Relaxed point defects in Mg3Cl2As6S8Al4 (P-3m1)

Each is one defect in a periodic cell, named by the atoms that it adds and removes. Nearby atoms may have rearranged, and its site needn't be the most stable one. Unless it was free, the lattice is the bulk crystal's, which may come from another functional.

P in place of one S atom (Al36As54Cl18Mg27PS71, charge -1), loosely relaxed in r2SCAN+rVV10:
207
Lattice="10.936 0 0 5.468 9.4709 0 0 0 44.5997" pbc="T T T"
Mg 0 0 0.009
Mg 3.645 0 0.008
Mg 7.29 -0.001 0.007
Mg 1.822 3.156 0.008
Mg 5.467 3.156 0.009
Mg 9.114 3.157 0.008
Mg 3.645 6.313 0.007
Mg 7.291 6.314 0.009
Mg 10.936 6.313 0.008
Cl 3.642 2.102 1.342
Cl 7.29 2.103 1.341
Cl 10.935 2.104 1.342
Cl 5.466 5.261 1.342
Cl 9.113 5.26 1.342
Cl 12.757 5.26 1.341
Cl 7.29 8.418 1.343
Cl 10.935 8.417 1.341
Cl 14.579 8.417 1.34
As 1.819 1.041 4.738
As 5.466 1.049 4.67
As 9.112 1.044 4.67
As 3.647 4.196 4.676
As 7.296 4.206 4.66
As 10.943 4.196 4.677
As 5.465 7.358 4.674
As 9.114 7.366 4.672
As 12.756 7.354 4.671
As 7.285 2.1 6.019
As 5.468 5.246 6.025
As 9.111 5.253 6.023
As 12.756 5.251 6.034
As 10.933 8.411 6.027
As 14.571 8.406 6.027
As 3.656 2.099 6.06
As 10.91 2.102 6.062
As 7.286 8.381 6.061
P 1.828 1.061 9.105
S 5.496 1.059 9.335
S 9.094 1.054 9.333
S 3.663 4.235 9.33
S 10.93 4.235 9.33
S 5.459 7.354 9.328
S 9.128 7.353 9.328
S 12.76 7.37 9.327
S 7.293 4.216 9.352
Al 3.57 2.065 10.231
Al 11.017 2.061 10.23
Al 7.292 8.517 10.229
Al 7.296 2.099 10.299
Al 5.46 5.275 10.298
Al 9.127 5.273 10.295
Al 12.762 5.256 10.275
Al 10.93 8.426 10.276
Al 14.588 8.422 10.276
S 3.658 2.114 12.419
S 10.921 2.114 12.417
S 12.757 5.268 12.441
S 7.289 8.404 12.416
S 10.939 8.417 12.441
S 14.573 8.415 12.442
S 7.289 2.107 12.46
S 5.468 5.261 12.46
S 9.109 5.261 12.457
Mg 0.012 0.01 13.769
Mg 3.63 0.01 13.77
Mg 7.289 0.002 13.81
Mg 1.822 3.141 13.77
Mg 5.459 3.154 13.807
Mg 9.12 3.153 13.805
Mg 3.645 6.314 13.809
Mg 7.289 6.325 13.805
Mg 10.933 6.314 13.807
S 5.46 1.049 15.221
S 9.12 1.049 15.219
S 1.822 1.054 15.214
S 3.637 4.207 15.22
S 7.291 4.212 15.223
S 10.943 4.207 15.219
S 5.467 7.378 15.219
S 9.114 7.377 15.219
S 12.757 7.367 15.224
Al 1.814 1.047 17.353
Al 5.46 1.048 17.36
Al 9.109 1.046 17.359
Al 3.638 4.203 17.36
Al 7.282 4.204 17.362
Al 10.931 4.205 17.358
Al 5.461 7.365 17.359
Al 9.108 7.362 17.358
Al 12.75 7.361 17.365
S 3.634 2.097 18.345
S 7.284 2.097 18.346
S 10.928 2.1 18.346
S 5.458 5.258 18.345
S 9.106 5.255 18.345
S 7.285 8.413 18.344
S 12.752 5.255 18.35
S 10.927 8.414 18.35
S 14.572 8.411 18.35
As 1.826 1.055 21.604
As 5.472 1.055 21.603
As 9.117 1.055 21.603
As 3.649 4.212 21.603
As 7.295 4.212 21.603
As 10.939 4.212 21.603
As 5.472 7.37 21.603
As 9.117 7.369 21.603
As 12.762 7.369 21.604
As 3.645 2.104 22.967
As 7.289 2.104 22.966
As 10.935 2.104 22.968
As 5.467 5.261 22.966
As 9.112 5.261 22.967
As 12.757 5.261 22.967
As 7.29 8.418 22.968
As 10.935 8.418 22.967
As 14.58 8.418 22.967
S 1.83 1.058 26.269
S 5.475 1.058 26.271
S 9.12 1.058 26.27
S 3.652 4.214 26.271
S 7.298 4.215 26.271
S 10.943 4.214 26.271
S 5.476 7.371 26.269
S 9.12 7.371 26.27
S 12.766 7.372 26.271
Al 3.65 2.108 27.232
Al 7.297 2.109 27.232
Al 10.942 2.108 27.23
Al 5.473 5.266 27.232
Al 9.119 5.266 27.232
Al 12.765 5.266 27.232
Al 7.296 8.424 27.231
Al 10.941 8.423 27.232
Al 14.588 8.423 27.231
S 3.646 2.105 29.389
S 7.291 2.105 29.389
S 10.936 2.105 29.388
S 5.468 5.262 29.389
S 9.113 5.261 29.389
S 12.759 5.262 29.389
S 7.291 8.419 29.388
S 10.936 8.419 29.389
S 14.582 8.418 29.388
Mg 0.001 0.001 30.772
Mg 3.646 0.001 30.771
Mg 7.292 0.001 30.771
Mg 1.823 3.158 30.771
Mg 5.469 3.158 30.772
Mg 9.114 3.158 30.771
Mg 3.646 6.315 30.771
Mg 7.291 6.315 30.772
Mg 10.937 6.314 30.771
S 1.824 1.054 32.166
S 5.47 1.053 32.166
S 9.115 1.054 32.166
S 3.647 4.211 32.167
S 7.293 4.211 32.167
S 10.938 4.21 32.166
S 5.469 7.367 32.167
S 9.115 7.367 32.166
S 12.76 7.367 32.166
Al 1.819 1.049 34.318
Al 5.464 1.048 34.318
Al 9.11 1.049 34.318
Al 3.641 4.205 34.318
Al 7.287 4.205 34.318
Al 10.932 4.206 34.318
Al 5.464 7.362 34.319
Al 9.109 7.362 34.318
Al 12.755 7.362 34.318
S 3.64 2.099 35.288
S 7.285 2.099 35.288
S 10.931 2.1 35.288
S 5.462 5.256 35.288
S 9.108 5.256 35.288
S 12.753 5.256 35.288
S 7.286 8.414 35.287
S 10.931 8.413 35.288
S 14.575 8.414 35.288
As 1.827 1.056 38.603
As 5.473 1.055 38.604
As 9.118 1.055 38.603
As 3.65 4.213 38.604
As 7.295 4.212 38.604
As 10.941 4.214 38.603
As 5.473 7.37 38.603
As 9.119 7.369 38.603
As 12.762 7.369 38.603
As 3.645 2.104 39.962
As 7.291 2.104 39.962
As 10.935 2.105 39.961
As 5.467 5.262 39.961
As 9.113 5.261 39.962
As 12.758 5.261 39.962
As 7.291 8.418 39.961
As 10.936 8.418 39.962
As 14.58 8.418 39.961
Cl 1.824 1.053 43.229
Cl 5.468 1.054 43.229
Cl 9.115 1.054 43.23
Cl 3.646 4.209 43.229
Cl 7.291 4.21 43.23
Cl 10.937 4.21 43.228
Cl 5.47 7.367 43.23
Cl 9.114 7.367 43.229
Cl 12.759 7.367 43.228

P in place of one S atom (Al36As54Cl18Mg27PS71, charge +1), loosely relaxed in r2SCAN+rVV10:
207
Lattice="10.936 0 0 5.468 9.4709 0 0 0 44.5997" pbc="T T T"
Mg 3.642 0.004 0.042
Mg 7.287 0.004 0.044
Mg 10.934 0.006 0.043
Mg 5.467 3.163 0.043
Mg 9.109 3.162 0.044
Mg 12.756 3.164 0.032
Mg 7.287 6.32 0.04
Mg 10.934 6.319 0.042
Mg 14.577 6.318 0.043
Cl 3.642 2.108 1.407
Cl 7.286 2.107 1.411
Cl 10.931 2.107 1.409
Cl 5.463 5.267 1.41
Cl 9.11 5.267 1.408
Cl 12.754 5.262 1.409
Cl 7.286 8.422 1.41
Cl 10.932 8.422 1.411
Cl 14.578 8.422 1.411
As 12.753 7.357 4.742
As 1.816 1.045 4.798
As 5.458 1.042 4.782
As 9.101 1.045 4.773
As 3.633 4.2 4.784
As 7.283 4.204 4.754
As 10.928 4.204 4.78
As 5.459 7.349 4.771
As 9.109 7.351 4.775
As 3.628 2.088 6.139
As 7.276 2.103 6.12
As 10.923 2.088 6.132
As 5.46 5.242 6.123
As 9.095 5.245 6.129
As 12.742 5.268 6.12
As 7.275 8.405 6.125
As 10.937 8.394 6.115
As 14.563 8.401 6.106
P 1.83 1.061 9.09
S 5.499 1.056 9.287
S 9.09 1.057 9.289
S 3.664 4.241 9.287
S 7.293 4.211 9.314
S 10.925 4.238 9.29
S 5.454 7.349 9.289
S 9.133 7.351 9.289
S 12.763 7.369 9.281
Al 3.597 2.08 10.183
Al 10.993 2.075 10.184
Al 12.76 5.259 10.234
Al 10.938 8.423 10.234
Al 14.584 8.424 10.235
Al 7.291 8.486 10.182
Al 7.293 2.098 10.262
Al 5.465 5.271 10.261
Al 9.12 5.271 10.259
S 3.652 2.107 12.367
S 7.285 2.1 12.42
S 10.919 2.108 12.368
S 5.463 5.255 12.419
S 9.106 5.255 12.417
S 12.754 5.263 12.396
S 7.287 8.399 12.366
S 10.938 8.411 12.396
S 14.57 8.41 12.397
Mg 0.01 0.005 13.745
Mg 3.636 0.006 13.748
Mg 1.822 3.148 13.75
Mg 5.462 3.155 13.792
Mg 9.118 3.155 13.791
Mg 7.289 6.32 13.789
Mg 10.935 6.315 13.787
Mg 14.579 6.315 13.789
Mg 12.759 9.469 13.79
S 1.825 1.058 15.161
S 5.464 1.053 15.176
S 9.125 1.052 15.175
S 3.641 4.212 15.176
S 7.293 4.215 15.186
S 10.946 4.211 15.175
S 5.47 7.381 15.174
S 9.116 7.38 15.174
S 12.759 7.37 15.185
Al 1.817 1.049 17.315
Al 9.113 1.05 17.328
Al 5.464 1.052 17.329
Al 3.642 4.206 17.329
Al 7.286 4.207 17.337
Al 10.933 4.208 17.328
Al 5.466 7.368 17.327
Al 9.11 7.365 17.327
Al 12.753 7.363 17.339
S 3.635 2.098 18.294
S 7.288 2.098 18.298
S 10.934 2.102 18.295
S 5.461 5.263 18.297
S 9.11 5.259 18.298
S 12.754 5.255 18.302
S 7.288 8.419 18.294
S 10.928 8.418 18.301
S 14.576 8.415 18.299
As 1.827 1.056 21.617
As 5.472 1.054 21.616
As 9.117 1.056 21.616
As 3.648 4.211 21.616
As 7.296 4.212 21.616
As 10.94 4.211 21.617
As 5.472 7.369 21.617
As 9.117 7.369 21.617
As 12.762 7.369 21.617
As 3.646 2.104 22.978
As 7.289 2.104 22.976
As 10.935 2.103 22.978
As 5.467 5.259 22.976
As 9.113 5.261 22.977
As 12.757 5.261 22.977
As 7.29 8.418 22.978
As 10.935 8.418 22.977
As 14.581 8.418 22.976
S 1.83 1.057 26.255
S 5.476 1.058 26.256
S 9.12 1.057 26.256
S 3.653 4.214 26.255
S 7.298 4.215 26.255
S 10.944 4.214 26.255
S 5.476 7.371 26.255
S 9.12 7.371 26.255
S 12.766 7.371 26.256
Al 3.651 2.108 27.226
Al 7.296 2.109 27.226
Al 10.942 2.108 27.225
Al 5.474 5.265 27.226
Al 9.119 5.265 27.225
Al 12.765 5.265 27.225
Al 7.297 8.422 27.225
Al 10.941 8.422 27.225
Al 14.588 8.422 27.225
S 3.645 2.102 29.378
S 7.29 2.102 29.378
S 10.935 2.102 29.377
S 5.467 5.259 29.378
S 9.112 5.259 29.377
S 12.758 5.259 29.377
S 7.29 8.416 29.377
S 10.935 8.416 29.377
S 14.58 8.416 29.377
Mg 0.001 0 30.767
Mg 3.646 -0.001 30.767
Mg 7.292 -0.001 30.767
Mg 1.824 3.156 30.767
Mg 5.469 3.157 30.768
Mg 9.114 3.156 30.767
Mg 3.647 6.313 30.767
Mg 7.292 6.313 30.767
Mg 10.937 6.313 30.767
S 1.826 1.054 32.153
S 5.471 1.054 32.153
S 9.116 1.054 32.153
S 3.648 4.211 32.153
S 7.294 4.211 32.153
S 10.939 4.211 32.152
S 5.471 7.368 32.153
S 9.116 7.368 32.152
S 12.762 7.368 32.153
Al 1.82 1.049 34.306
Al 5.465 1.049 34.306
Al 9.112 1.049 34.306
Al 3.643 4.206 34.306
Al 7.289 4.206 34.306
Al 10.934 4.206 34.305
Al 5.466 7.363 34.306
Al 9.111 7.363 34.306
Al 12.757 7.363 34.306
S 3.641 2.1 35.273
S 7.287 2.1 35.272
S 10.933 2.101 35.273
S 5.464 5.257 35.271
S 9.11 5.257 35.272
S 12.755 5.257 35.272
S 7.287 8.415 35.272
S 10.933 8.414 35.271
S 14.578 8.414 35.273
As 1.83 1.061 38.585
As 5.476 1.06 38.585
As 9.12 1.06 38.585
As 3.652 4.217 38.585
As 7.299 4.217 38.584
As 10.943 4.218 38.585
As 5.476 7.374 38.585
As 9.122 7.373 38.585
As 12.764 7.373 38.585
As 3.648 2.109 39.94
As 7.293 2.109 39.939
As 10.938 2.109 39.939
As 5.47 5.265 39.939
As 9.115 5.265 39.941
As 12.76 5.266 39.94
As 7.293 8.423 39.939
As 10.938 8.423 39.941
As 14.582 8.422 39.939
Cl 1.822 1.061 43.283
Cl 5.466 1.058 43.287
Cl 9.111 1.059 43.289
Cl 3.644 4.215 43.284
Cl 7.289 4.215 43.286
Cl 10.933 4.214 43.286
Cl 5.465 7.373 43.287
Cl 9.112 7.373 43.285
Cl 12.757 7.371 43.287

P in place of one S atom (Al36As54Cl18Mg27PS71, atomic moments summing to 0.6 μB), loosely relaxed in r2SCAN+rVV10:
207
Lattice="10.936 0 0 5.468 9.4709 0 0 0 44.5997" pbc="T T T"
Mg 1.822 3.155 0.023
Mg 5.467 3.155 0.024
Mg 9.113 3.155 0.024
Mg 3.645 6.312 0.023
Mg 7.29 6.313 0.024
Mg 10.936 6.313 0.022
Mg 5.468 9.47 0.022
Mg 9.113 9.47 0.023
Mg 12.758 9.47 0.023
Cl 3.643 2.102 1.384
Cl 7.288 2.101 1.384
Cl 10.935 2.102 1.383
Cl 5.465 5.259 1.384
Cl 9.113 5.26 1.382
Cl 12.757 5.259 1.382
Cl 7.289 8.417 1.384
Cl 10.934 8.417 1.383
Cl 14.58 8.417 1.383
As 5.463 1.041 4.738
As 9.096 1.042 4.736
As 3.635 4.201 4.743
As 7.283 4.2 4.715
As 10.928 4.205 4.743
As 5.454 7.35 4.735
As 9.113 7.352 4.738
As 12.749 7.357 4.708
As 1.812 1.043 4.772
As 3.637 2.09 6.103
As 7.274 2.103 6.089
As 10.912 2.092 6.1
As 5.463 5.241 6.09
As 9.09 5.244 6.095
As 12.744 5.265 6.089
As 7.277 8.395 6.096
As 10.934 8.399 6.085
As 14.559 8.4 6.078
P 1.822 1.062 9.123
S 5.494 1.058 9.307
S 9.08 1.06 9.309
S 3.658 4.242 9.307
S 7.29 4.217 9.33
S 10.918 4.239 9.307
S 5.452 7.348 9.308
S 9.123 7.351 9.304
S 12.757 7.374 9.303
Al 3.591 2.081 10.208
Al 10.985 2.077 10.21
Al 7.285 8.489 10.209
Al 7.285 2.105 10.283
Al 5.46 5.271 10.282
Al 9.116 5.274 10.28
Al 12.753 5.261 10.252
Al 10.926 8.425 10.253
Al 14.582 8.427 10.255
S 3.646 2.109 12.392
S 7.278 2.103 12.442
S 10.914 2.11 12.394
S 5.458 5.257 12.441
S 9.101 5.258 12.439
S 12.747 5.265 12.415
S 7.281 8.403 12.392
S 10.931 8.413 12.416
S 14.566 8.413 12.417
Mg 0.006 0.009 13.767
Mg 3.631 0.008 13.768
Mg 7.286 0 13.807
Mg 12.753 3.15 13.77
Mg 5.457 3.157 13.812
Mg 9.113 3.156 13.809
Mg 7.285 6.324 13.807
Mg 10.93 6.316 13.805
Mg 14.574 6.317 13.806
S 1.822 1.059 15.185
S 5.461 1.054 15.197
S 9.119 1.053 15.196
S 3.637 4.213 15.198
S 7.29 4.216 15.204
S 10.942 4.212 15.196
S 5.465 7.382 15.196
S 9.112 7.382 15.195
S 12.756 7.372 15.204
Al 9.11 1.049 17.348
Al 1.816 1.051 17.338
Al 5.46 1.052 17.349
Al 3.638 4.206 17.35
Al 10.932 4.207 17.348
Al 5.46 7.369 17.348
Al 9.108 7.367 17.347
Al 7.283 4.207 17.353
Al 12.752 7.365 17.357
S 3.634 2.099 18.317
S 7.284 2.099 18.317
S 10.931 2.101 18.316
S 5.458 5.262 18.316
S 9.107 5.26 18.314
S 12.752 5.258 18.321
S 7.283 8.419 18.314
S 10.927 8.418 18.321
S 14.573 8.416 18.323
As 1.827 1.055 21.605
As 5.472 1.054 21.603
As 9.117 1.055 21.604
As 3.649 4.212 21.603
As 7.295 4.212 21.603
As 10.94 4.212 21.604
As 5.472 7.369 21.604
As 9.118 7.369 21.604
As 12.762 7.369 21.604
As 3.646 2.104 22.967
As 7.289 2.104 22.966
As 10.935 2.104 22.968
As 5.468 5.26 22.966
As 9.113 5.261 22.967
As 12.758 5.261 22.967
As 7.29 8.417 22.968
As 10.936 8.418 22.967
As 14.581 8.418 22.967
S 1.83 1.058 26.26
S 5.476 1.058 26.261
S 9.12 1.058 26.261
S 3.653 4.214 26.26
S 7.298 4.215 26.26
S 10.944 4.214 26.26
S 5.476 7.371 26.261
S 9.12 7.371 26.26
S 12.766 7.372 26.262
Al 3.651 2.108 27.228
Al 7.296 2.11 27.229
Al 10.942 2.108 27.228
Al 5.474 5.265 27.229
Al 9.12 5.265 27.228
Al 12.765 5.265 27.228
Al 7.297 8.423 27.228
Al 10.941 8.423 27.228
Al 14.588 8.422 27.228
S 3.646 2.105 29.381
S 7.291 2.105 29.382
S 10.936 2.105 29.381
S 5.469 5.261 29.382
S 9.114 5.261 29.381
S 12.759 5.261 29.381
S 7.292 8.418 29.381
S 10.937 8.418 29.381
S 14.582 8.418 29.381
Mg 0.002 0.001 30.767
Mg 3.647 0.001 30.767
Mg 7.292 0.001 30.767
Mg 1.824 3.157 30.767
Mg 5.469 3.158 30.768
Mg 9.115 3.158 30.767
Mg 3.647 6.314 30.767
Mg 7.292 6.315 30.767
Mg 10.938 6.314 30.767
S 1.825 1.054 32.157
S 5.47 1.053 32.156
S 9.115 1.054 32.157
S 3.647 4.21 32.156
S 7.293 4.211 32.156
S 10.938 4.21 32.156
S 5.47 7.367 32.157
S 9.116 7.368 32.156
S 12.761 7.368 32.156
Al 1.82 1.049 34.309
Al 5.465 1.049 34.308
Al 9.111 1.049 34.309
Al 3.643 4.206 34.308
Al 7.288 4.206 34.308
Al 10.934 4.206 34.308
Al 5.465 7.363 34.309
Al 9.111 7.363 34.308
Al 12.757 7.363 34.308
S 3.641 2.1 35.279
S 7.287 2.1 35.278
S 10.932 2.101 35.279
S 5.464 5.257 35.278
S 9.109 5.257 35.278
S 12.755 5.257 35.278
S 7.287 8.414 35.279
S 10.932 8.414 35.278
S 14.577 8.414 35.279
As 1.829 1.057 38.598
As 5.475 1.056 38.599
As 9.12 1.056 38.598
As 3.651 4.213 38.599
As 7.297 4.213 38.598
As 10.943 4.214 38.598
As 5.475 7.37 38.598
As 9.121 7.37 38.598
As 12.764 7.37 38.598
As 3.647 2.105 39.957
As 7.292 2.105 39.957
As 10.937 2.105 39.957
As 5.469 5.262 39.957
As 9.114 5.262 39.957
As 12.76 5.262 39.958
As 7.292 8.419 39.956
As 10.937 8.419 39.958
As 14.582 8.418 39.956
Cl 1.824 1.052 43.266
Cl 5.469 1.052 43.267
Cl 9.114 1.052 43.267
Cl 3.646 4.209 43.267
Cl 7.291 4.209 43.268
Cl 10.936 4.208 43.267
Cl 5.469 7.365 43.267
Cl 9.113 7.366 43.267
Cl 12.76 7.367 43.267
